Relaxed structures: Nb on AlSb(001)

The contact is strained to fit the semiconductor's face, in one or more orientations, and the learned potential PET-MAD chose the terminations. DFT then relaxed each cell, with the semiconductor's middle held.

A periodic cell with two interfaces (Al37Nb54Sb35), relaxed in r2SCAN:
126
Lattice="8.7402 0 0 0 8.7402 0 3.9638 2.0275 38.5373" pbc="T T T"
Al 2.185 2.185 0.773
Al 6.555 2.185 0.773
Al 2.185 6.555 0.773
Al 6.555 6.555 0.773
Sb 2.185 4.37 2.318
Sb 6.555 4.37 2.318
Sb 2.185 8.74 2.318
Sb 6.555 8.74 2.318
Al 4.37 4.37 3.863
Al 8.74 4.37 3.863
Al 4.37 8.74 3.863
Al 8.74 8.74 3.863
Sb 4.37 2.185 5.408
Sb 8.74 2.185 5.408
Sb 4.37 6.555 5.408
Sb 8.74 6.555 5.408
Al 6.557 2.184 6.899
Al 6.55 6.554 6.896
Al 2.185 2.184 6.989
Al 2.195 6.554 7.016
Sb 6.512 4.372 8.394
Sb 6.51 8.736 8.395
Sb 2.223 4.348 8.618
Sb 2.222 8.76 8.617
Al 8.636 4.382 9.976
Al 8.636 8.723 9.975
Al 4.478 4.189 10.136
Al 4.475 8.914 10.138
Sb 8.027 2.181 11.521
Sb 4.747 6.551 11.521
Al 5.203 2.181 11.648
Sb 8.351 6.553 11.575
Sb 2.127 4.335 12.946
Sb 2.127 8.764 12.95
Al 4.955 4.318 13.2
Al 4.951 8.784 13.202
Al 7.792 4.36 13.328
Al 7.785 8.742 13.328
Nb 6.519 6.55 14.079
Nb 3.68 6.549 14.244
Nb 9.493 6.551 14.225
Nb 6.54 2.183 14.271
Nb 9.429 2.178 14.273
Nb 3.673 2.184 14.363
Nb 2.797 4.362 15.767
Nb 5.713 4.389 15.771
Nb 8.638 4.366 15.818
Nb 2.797 8.735 15.767
Nb 5.716 8.713 15.769
Nb 8.635 8.736 15.816
Nb 4.779 2.179 17.15
Nb 7.692 2.18 17.137
Nb 1.888 6.55 17.112
Nb 4.771 6.551 17.108
Nb 7.696 6.553 17.104
Nb 1.891 2.18 17.158
Nb 3.83 4.366 18.552
Nb 6.734 4.369 18.564
Nb 9.654 4.361 18.575
Nb 3.832 8.734 18.56
Nb 6.736 8.73 18.571
Nb 9.654 8.739 18.585
Nb 8.669 2.178 19.943
Nb 2.854 6.548 19.948
Nb 5.77 6.549 19.936
Nb 8.68 6.549 19.935
Nb 2.849 2.182 19.966
Nb 5.763 2.173 19.955
Nb 7.731 4.35 21.292
Nb 4.81 4.359 21.274
Nb 10.632 4.356 21.293
Nb 4.806 8.726 21.301
Nb 7.733 8.74 21.316
Nb 10.627 8.736 21.324
Nb 3.821 6.545 22.711
Nb 6.744 6.544 22.739
Nb 9.649 6.547 22.735
Nb 3.823 2.168 22.753
Nb 6.738 2.172 22.794
Nb 9.644 2.174 22.775
Nb 2.922 4.339 24.039
Nb 5.828 4.339 24.107
Nb 8.735 4.342 24.088
Nb 2.851 8.743 24.101
Nb 5.8 8.733 24.112
Nb 8.715 8.742 24.134
Nb 4.995 6.516 25.476
Nb 7.794 6.527 25.489
Nb 10.7 6.491 25.516
Nb 4.957 2.158 25.595
Nb 7.791 2.184 25.563
Nb 10.704 2.214 25.663
Al 9.433 8.634 26.744
Al 6.605 8.696 26.727
Al 6.457 4.343 26.825
Sb 3.618 4.405 26.832
Sb 3.644 8.624 26.809
Sb 9.216 4.407 26.98
Sb 6.256 6.55 28.435
Al 10.528 6.693 28.378
Sb 6.217 2.084 28.461
Sb 10.462 1.686 28.587
Al 3.879 6.393 29.882
Al 8.515 6.472 29.964
Al 3.965 1.949 30.06
Al 8.341 2.067 30.134
Sb 3.972 4.218 31.525
Sb 8.332 4.303 31.579
Sb 3.994 8.507 31.587
Sb 8.31 8.59 31.611
Al 6.149 4.213 33.13
Al 10.519 4.213 33.13
Al 6.149 8.583 33.13
Al 10.519 8.583 33.13
Sb 6.149 2.028 34.675
Sb 10.519 2.028 34.675
Sb 6.149 6.398 34.675
Sb 10.519 6.398 34.675
Al 3.964 2.028 36.22
Al 8.334 2.028 36.22
Al 3.964 6.398 36.22
Al 8.334 6.398 36.22
Sb 3.964 4.213 37.765
Sb 8.334 4.213 37.765
Sb 3.964 8.583 37.765
Sb 8.334 8.583 37.765

A periodic cell with two interfaces (Al45Nb70Sb40), relaxed in r2SCAN:
155
Lattice="4.3701 8.7402 0 -8.7402 4.3701 0 1.1653 -3.0796 37.4121" pbc="T T T"
Al -2.185 2.185 0.772
Al -6.555 6.555 0.772
Al -2.185 6.555 0.772
Al 2.185 6.555 0.772
Al -2.185 10.925 0.772
Sb -6.555 4.37 2.318
Sb -2.185 4.37 2.318
Sb 2.185 4.37 2.318
Sb -2.185 8.74 2.318
Sb 2.185 8.74 2.318
Al 0 0 3.863
Al -4.37 4.37 3.863
Al 0 4.37 3.863
Al -4.37 8.74 3.863
Al 0 8.74 3.863
Sb -4.37 2.185 5.408
Sb 0 2.185 5.408
Sb -4.37 6.555 5.408
Sb 0 6.555 5.408
Sb -4.37 10.925 5.408
Al -2.164 2.266 6.926
Al -6.531 6.573 6.948
Al -2.213 10.883 6.902
Al 2.176 6.447 6.984
Al -2.182 6.545 7.02
Sb -6.576 4.331 8.346
Sb 2.175 8.738 8.328
Sb -2.008 4.38 8.63
Sb -2.331 8.79 8.564
Sb 2.114 4.265 8.703
Al -4.339 3.426 9.483
Al -0.008 9.61 9.573
Al -0.038 0.474 9.761
Al 0.009 3.252 10.274
Al -4.489 8.824 10.325
Sb 3.851 6.912 11.619
Sb -3.409 6.779 11.748
Sb -2.164 2.481 11.907
Sb -5.325 3.822 11.932
Sb 0.455 8.303 11.913
Nb -2.28 9.695 11.866
Al 0.775 1.169 12.149
Al 2.074 3.864 12.111
Al -0.757 5.447 12.229
Nb -4.396 9.021 13.447
Nb -1.537 0.293 13.542
Nb 1.544 6.199 13.498
Nb -0.048 3.268 13.641
Nb -3.006 4.596 13.635
Nb -5.74 6.127 13.605
Nb -7.336 3.145 13.66
Nb -1.538 7.654 13.72
Al -4.548 1.722 13.775
Nb 0.693 1.057 15.169
Nb -2.238 2.478 15.199
Nb 2.188 3.962 15.169
Nb -0.746 5.393 15.216
Nb 3.604 6.872 15.21
Nb 0.716 8.302 15.231
Nb -5.154 3.956 15.267
Nb -3.671 6.838 15.258
Nb -2.298 9.754 15.31
Nb -1.509 0.327 16.816
Nb 1.46 6.12 16.845
Nb -4.417 1.753 16.89
Nb -7.344 3.246 16.895
Nb -0.012 3.227 16.874
Nb -2.95 4.64 16.892
Nb -5.855 6.15 16.888
Nb -1.484 7.531 16.907
Nb -4.432 9.023 16.913
Nb 0.703 8.303 18.548
Nb 0.674 1.059 18.576
Nb -2.238 2.49 18.58
Nb -5.141 3.946 18.614
Nb 2.19 3.949 18.593
Nb -0.755 5.374 18.589
Nb 3.615 6.878 18.577
Nb -2.229 9.752 18.574
Nb -3.672 6.825 18.669
Nb -1.495 0.332 20.229
Nb -4.423 1.757 20.265
Nb -7.324 3.245 20.259
Nb -0.041 3.233 20.288
Nb -2.944 4.662 20.341
Nb -5.854 6.144 20.337
Nb 1.451 6.107 20.26
Nb -1.479 7.542 20.258
Nb -4.365 9.045 20.291
Nb 3.646 6.886 21.905
Nb 0.722 8.276 21.871
Nb -2.229 9.786 21.926
Nb 0.704 1.083 21.978
Nb -2.215 2.505 21.986
Nb 2.189 3.936 21.987
Nb -5.194 4.032 21.999
Nb -0.743 5.389 21.993
Nb -3.663 6.847 22.012
Nb -4.423 1.802 23.427
Nb 1.538 6.111 23.539
Nb -1.467 0.369 23.602
Nb -7.344 3.27 23.635
Nb -1.457 7.64 23.574
Nb -0.075 3.201 23.71
Nb -2.959 4.633 23.749
Nb -4.334 9.055 23.671
Nb -5.85 6.243 23.767
Al -0.659 5.532 25.062
Al 0.786 8.32 25.056
Al -5.23 3.928 25.172
Nb 3.601 6.925 25.152
Nb -1.914 9.957 25.308
Nb 0.663 1.074 25.378
Nb -2.623 2.278 25.403
Nb 2.123 4.098 25.379
Nb -3.495 6.843 25.35
Al -4.12 9.17 26.544
Sb -0.356 3.367 26.788
Al -3.011 4.587 26.75
Sb -1.175 7.637 26.82
Al -1.432 0.198 26.93
Sb -5.768 6.164 26.982
Nb 1.233 -1.152 27.128
Sb -4.783 2.341 27.506
Sb 2.645 6.1 27.756
Al 0.439 1.265 28.644
Al -2.662 1.296 29.011
Al -2.281 5.634 29.025
Al -3.613 9.99 29.065
Al 0.345 5.652 29.253
Sb 1.164 -0.824 30.366
Sb 1.137 3.338 30.408
Sb -3.203 7.766 30.431
Sb -3.155 3.506 30.496
Sb 1.129 7.899 30.539
Al -1.02 -0.895 32.004
Al -5.39 3.476 32.004
Al -1.02 3.476 32.004
Al 3.35 3.476 32.004
Al -1.02 7.846 32.004
Sb -5.39 1.29 33.549
Sb -1.02 1.29 33.549
Sb -5.39 5.661 33.549
Sb -1.02 5.661 33.549
Sb 3.35 5.661 33.549
Al -3.205 1.29 35.095
Al 1.165 1.29 35.095
Al -3.205 5.661 35.095
Al 1.165 5.661 35.095
Al -3.205 10.031 35.095
Sb 1.165 -0.895 36.64
Sb -3.205 3.476 36.64
Sb 1.165 3.476 36.64
Sb -3.205 7.846 36.64
Sb 1.165 7.846 36.64

A periodic cell with two interfaces (Al38Nb64Sb42), relaxed in r2SCAN:
144
Lattice="4.3701 8.7402 0 -8.7402 4.3701 0 -1.5285 1.3398 36.0007" pbc="T T T"
Al -2.185 2.185 0.772
Al -6.555 6.555 0.772
Al -2.185 6.555 0.772
Al 2.185 6.555 0.772
Al -2.185 10.925 0.772
Sb -6.555 4.37 2.318
Sb -2.185 4.37 2.318
Sb -6.555 8.74 2.318
Sb -2.185 8.74 2.318
Sb 2.185 8.74 2.318
Al -4.37 4.37 3.863
Al 0 4.37 3.863
Al -4.37 8.74 3.863
Al 0 8.74 3.863
Al -4.37 13.11 3.863
Sb 0 2.185 5.408
Sb -4.37 6.555 5.408
Sb 0 6.555 5.408
Sb -4.37 10.925 5.408
Sb 0 10.925 5.408
Al -6.571 6.388 6.869
Al -2.204 6.712 6.935
Al -2.179 10.786 6.928
Al -2.165 2.061 7.046
Al 2.212 6.633 7.013
Sb -2.333 4.438 8.33
Sb -6.491 8.617 8.259
Sb -6.537 4.242 8.443
Sb -1.913 8.769 8.625
Sb 2.213 8.724 8.83
Sb 0.023 5.37 9.61
Al -4.304 8.693 9.756
Al -4.441 4.477 10.074
Al -4.207 12.743 10.197
Sb -4.102 6.739 11.692
Sb -2.004 11.153 11.708
Sb -7.487 5.934 11.771
Sb -0.792 7.81 11.845
Al 2.178 8.883 11.849
Sb -5.405 10.13 11.761
Sb -2.89 3.255 11.876
Al 0.206 4.364 12.041
Nb -4.211 12.309 13.105
Nb -5.259 4.581 13.168
Nb -1.968 5.637 13.328
Nb -3.074 8.974 13.255
Nb 1.264 6.688 13.417
Nb -6.272 7.864 13.399
Nb 0.128 10.012 13.414
Nb -0.909 2.292 13.494
Nb -7.434 5.65 14.829
Nb -4.149 6.753 14.791
Nb 2.36 8.902 14.828
Nb -5.242 10.051 14.823
Nb -2.012 11.148 14.781
Nb -3.108 3.465 14.88
Nb 0.198 4.554 14.884
Nb -0.921 7.838 14.887
Nb -4.164 12.215 16.349
Nb -5.281 4.573 16.352
Nb -1.994 5.669 16.41
Nb 1.315 6.737 16.444
Nb -6.324 7.836 16.438
Nb -3.085 8.95 16.379
Nb -0.882 2.361 16.467
Nb 0.178 10.032 16.459
Nb -3.084 3.48 18.02
Nb 0.228 4.567 18.045
Nb -7.448 5.626 17.995
Nb -4.163 6.755 18
Nb -0.878 7.861 18.043
Nb 2.411 8.927 18.035
Nb -5.232 10.042 18.01
Nb -2.005 11.133 17.988
Nb -5.281 4.556 19.546
Nb -1.965 5.668 19.534
Nb -0.856 2.36 19.578
Nb 1.33 6.773 19.582
Nb -6.336 7.84 19.566
Nb -3.068 8.952 19.564
Nb 0.205 10.028 19.562
Nb -4.154 12.215 19.611
Nb -3.045 3.449 21.108
Nb -4.168 6.762 21.119
Nb 0.223 4.588 21.184
Nb -7.434 5.65 21.171
Nb -0.862 7.856 21.186
Nb -5.268 10.067 21.159
Nb -1.985 11.105 21.167
Nb 2.409 8.917 21.253
Nb -0.819 2.337 22.745
Nb -5.252 4.532 22.681
Nb -1.973 5.685 22.678
Nb -6.38 7.878 22.72
Nb -3.097 8.971 22.739
Nb 1.283 6.788 22.807
Nb 0.229 9.994 22.766
Nb -4.136 12.224 22.803
Nb -2.945 3.4 24.115
Nb -4.245 6.776 24.066
Nb 0.153 4.621 24.217
Nb -1.956 11.05 24.247
Nb -0.938 7.898 24.279
Nb -5.354 10.123 24.305
Nb 2.431 8.925 24.419
Nb -7.229 5.629 24.468
Al -4.981 4.415 25.483
Al -6.251 7.96 25.601
Al -3.353 8.86 25.583
Sb -0.655 2.452 25.716
Sb -2.3 5.706 25.674
Sb -3.987 12.171 25.833
Sb 1.173 6.693 25.927
Sb 0.236 10.183 25.897
Al -6.49 5.692 27.245
Al -5.091 10.007 27.336
Al -2.163 10.109 27.529
Al 2.373 10 27.668
Al -0.811 5.785 27.788
Sb -5.932 7.848 28.897
Sb -5.938 3.583 28.968
Sb -5.88 12.12 29.044
Sb -1.535 3.514 29.105
Sb -1.492 7.99 29.096
Al -3.714 3.525 30.593
Al -8.084 7.895 30.593
Al -3.714 7.895 30.593
Al 0.657 7.895 30.593
Al -3.714 12.265 30.593
Sb -8.084 5.71 32.138
Sb -3.714 5.71 32.138
Sb 0.657 5.71 32.138
Sb -3.714 10.08 32.138
Sb 0.657 10.08 32.138
Al -1.528 1.34 33.683
Al -5.899 5.71 33.683
Al -1.528 5.71 33.683
Al -5.899 10.08 33.683
Al -1.528 10.08 33.683
Sb -5.899 3.525 35.228
Sb -1.528 3.525 35.228
Sb -5.899 7.895 35.228
Sb -1.528 7.895 35.228
Sb -5.899 12.265 35.228

A periodic cell with two interfaces (Al42Nb69Sb45), relaxed in r2SCAN:
156
Lattice="4.3701 8.7402 0 -8.7402 4.3701 0 0.2591 -4.2189 39.0371" pbc="T T T"
Al -2.185 2.185 0.772
Al -6.555 6.555 0.772
Al -2.185 6.555 0.772
Al 2.185 6.555 0.772
Al -2.185 10.925 0.772
Sb -6.555 4.37 2.318
Sb -2.185 4.37 2.318
Sb 2.185 4.37 2.318
Sb -2.185 8.74 2.318
Sb 2.185 8.74 2.318
Al 0 0 3.863
Al -4.37 4.37 3.863
Al 0 4.37 3.863
Al -4.37 8.74 3.863
Al 0 8.74 3.863
Sb -4.37 2.185 5.408
Sb 0 2.185 5.408
Sb -4.37 6.555 5.408
Sb 0 6.555 5.408
Sb -4.37 10.925 5.408
Al -2.15 2.37 6.937
Al -6.528 6.39 6.941
Al 2.189 6.576 6.98
Al -2.224 10.911 6.956
Al -2.244 6.524 7.08
Sb -5.981 8.66 8.371
Sb 2.049 8.918 8.371
Sb -6.119 4.25 8.493
Sb -3.066 8.74 8.466
Sb -1.754 4.389 8.703
Al 0.158 -0.019 9.271
Sb 3.395 6.943 10.946
Al -0.192 4.75 11.045
Al -2.375 0.675 11.084
Sb 0.376 1.948 11.149
Al -2.861 3.602 11.102
Al 2.619 4.239 11.104
Sb -4.562 5.759 11.078
Sb -0.571 8.017 11.127
Al -3.306 8.451 11.156
Nb -3.809 1.369 13.226
Nb -1.325 2.791 13.239
Nb -1.643 5.739 13.169
Nb 1.118 7.085 13.172
Nb -0.662 -0.129 13.254
Sb -6.61 2.796 13.297
Nb -4.725 10.004 13.312
Nb 1.255 4.196 13.379
Nb -6.852 5.725 13.394
Nb -4.124 4.276 13.473
Nb -4.499 7.261 13.463
Nb -1.946 8.632 13.524
Nb -2.27 0.565 15.487
Nb -0.118 4.95 15.513
Nb 2.458 6.423 15.532
Nb 0.25 2.035 15.579
Nb -2.643 3.475 15.599
Nb -2.98 6.417 15.615
Nb -0.399 7.85 15.573
Nb -5.126 2.028 15.703
Nb -8.109 3.535 15.701
Nb -5.554 4.971 15.709
Nb -5.944 7.879 15.673
Nb -3.355 9.365 15.724
Nb -0.832 -0.131 17.84
Nb -1.18 2.752 17.821
Nb 1.364 4.218 17.824
Nb -1.524 5.672 17.787
Nb 1.014 7.115 17.788
Nb -3.712 1.275 17.875
Nb 1.731 1.309 17.897
Nb -6.63 2.764 17.903
Nb -4.084 4.214 17.859
Nb 3.935 5.706 17.873
Nb -4.43 7.147 17.927
Nb -1.888 8.596 17.873
Nb -2.285 0.58 20.084
Nb -2.639 3.491 20.111
Nb 2.866 3.48 20.147
Nb -0.064 4.931 20.089
Nb -2.999 6.41 20.149
Nb 2.483 6.39 20.132
Nb -0.448 7.841 20.133
Nb 0.656 -0.871 20.189
Nb -5.158 2.012 20.181
Nb 0.298 2.028 20.184
Nb -5.532 4.945 20.203
Nb -3.347 9.332 20.225
Nb -1.158 2.747 22.346
Nb 1.443 4.196 22.312
Nb -1.537 5.664 22.272
Nb 1 7.122 22.331
Nb -0.878 -0.149 22.362
Nb -3.731 1.301 22.443
Nb -6.646 2.774 22.352
Nb -4.108 4.229 22.422
Nb 3.943 5.675 22.435
Nb 1.748 1.3 22.484
Nb -4.436 7.125 22.505
Nb -1.927 8.582 22.463
Nb -2.519 3.382 24.54
Nb 2.481 6.431 24.587
Sb 0.637 -0.79 24.712
Nb -2.31 0.597 24.733
Nb -5.411 2.099 24.658
Nb 2.769 3.531 24.748
Sb -0.028 4.931 24.667
Nb -2.777 6.31 24.667
Nb -0.419 7.831 24.698
Nb 0.247 2.076 24.802
Nb -5.536 5.08 24.812
Nb -3.423 9.312 24.916
Al -4.994 0.674 26.835
Sb -4.093 3.34 26.806
Sb -4.284 7.005 26.838
Al 3.474 5.394 26.967
Al -1.257 2.541 27.136
Sb 1.377 7.33 27.062
Al 1.636 2.198 27.248
Al -7.121 2.179 27.292
Al -1.502 6.782 27.3
Sb -6.529 4.405 28.841
Sb -1.985 0.556 28.937
Sb -1.702 4.606 28.921
Sb -6.278 0.093 29.145
Sb 2.355 4.214 29.086
Al -4.12 4.522 30.283
Al 0.175 0.103 30.531
Al -4.078 0.284 30.605
Al -4.204 8.764 30.585
Al 0.273 4.626 30.655
Sb 0.231 -2.09 32.063
Sb 0.245 2.332 32.073
Sb -4.112 2.469 32.071
Sb -4.102 6.588 32.067
Sb 0.283 6.816 32.125
Al -1.926 -2.034 33.629
Al -6.296 2.336 33.629
Al -1.926 2.336 33.629
Al 2.444 2.336 33.629
Al -1.926 6.706 33.629
Sb -6.296 0.151 35.174
Sb -1.926 0.151 35.174
Sb -6.296 4.521 35.174
Sb -1.926 4.521 35.174
Sb 2.444 4.521 35.174
Al -4.111 0.151 36.72
Al 0.259 0.151 36.72
Al -4.111 4.521 36.72
Al 0.259 4.521 36.72
Al -4.111 8.891 36.72
Sb 0.259 -2.034 38.265
Sb -4.111 2.336 38.265
Sb 0.259 2.336 38.265
Sb -4.111 6.706 38.265
Sb 0.259 6.706 38.265
